Relaxed point defects in Ca2TmGaSe5 (Cmc21)

Each is one defect in a periodic cell, named by the atoms that it adds and removes. Nearby atoms may have rearranged, and its site needn't be the most stable one. Unless it was free, the lattice is the bulk crystal's, which may come from another functional.

One interstitial Cu atom (Ca8CuGa4Se20Tm4), relaxed in r2SCAN+rVV10 with the lattice free:
37
Lattice="-2.0177 -8.9671 0.0259 6.0427 -8.9649 0.0274 -6.0455 -9.0055 12.4382" pbc="T T T"
Ca 2.007 -6.868 0.045
Ca 3.984 -15.813 0.058
Se -2.029 -9.653 1.738
Se 1.986 -9.737 1.747
Tm -0.025 -3.523 1.664
Tm 1.984 -12.658 1.869
Se 1.986 -15.37 2.216
Se -0.021 -6.272 2.284
Ga 1.995 -18.923 3.095
Ga -0.027 -9.955 3.087
Se 0.014 -12.303 3.901
Se 3.958 -12.308 3.889
Cu -2.044 -13.552 4.169
Ca 0.039 -15.823 4.511
Ca -2.102 -6.859 4.48
Se 1.988 -17.936 5.227
Se -0.018 -8.925 5.191
Ca -0.029 -20.072 6.29
Se 1.994 -14.24 6.266
Ca -2.029 -10.985 6.342
Se -2.038 -14.331 6.356
Se -4.06 -17.192 7.969
Se -0.017 -17.201 7.966
Tm -4.098 -14.284 8.22
Tm 0.023 -14.291 8.22
Se -2.038 -20.526 8.421
Se -4.054 -11.555 8.397
Ga -2.035 -16.956 9.308
Ga -4.055 -7.996 9.299
Se -6.067 -14.639 10.204
Se -2.037 -14.64 10.155
Ca -4.057 -20.144 10.635
Ca -0.026 -20.122 10.585
Se -6.073 -17.997 11.431
Se -2.041 -18.011 11.405
Se -4.024 -12.691 12.348
Se -2.075 -21.654 12.378
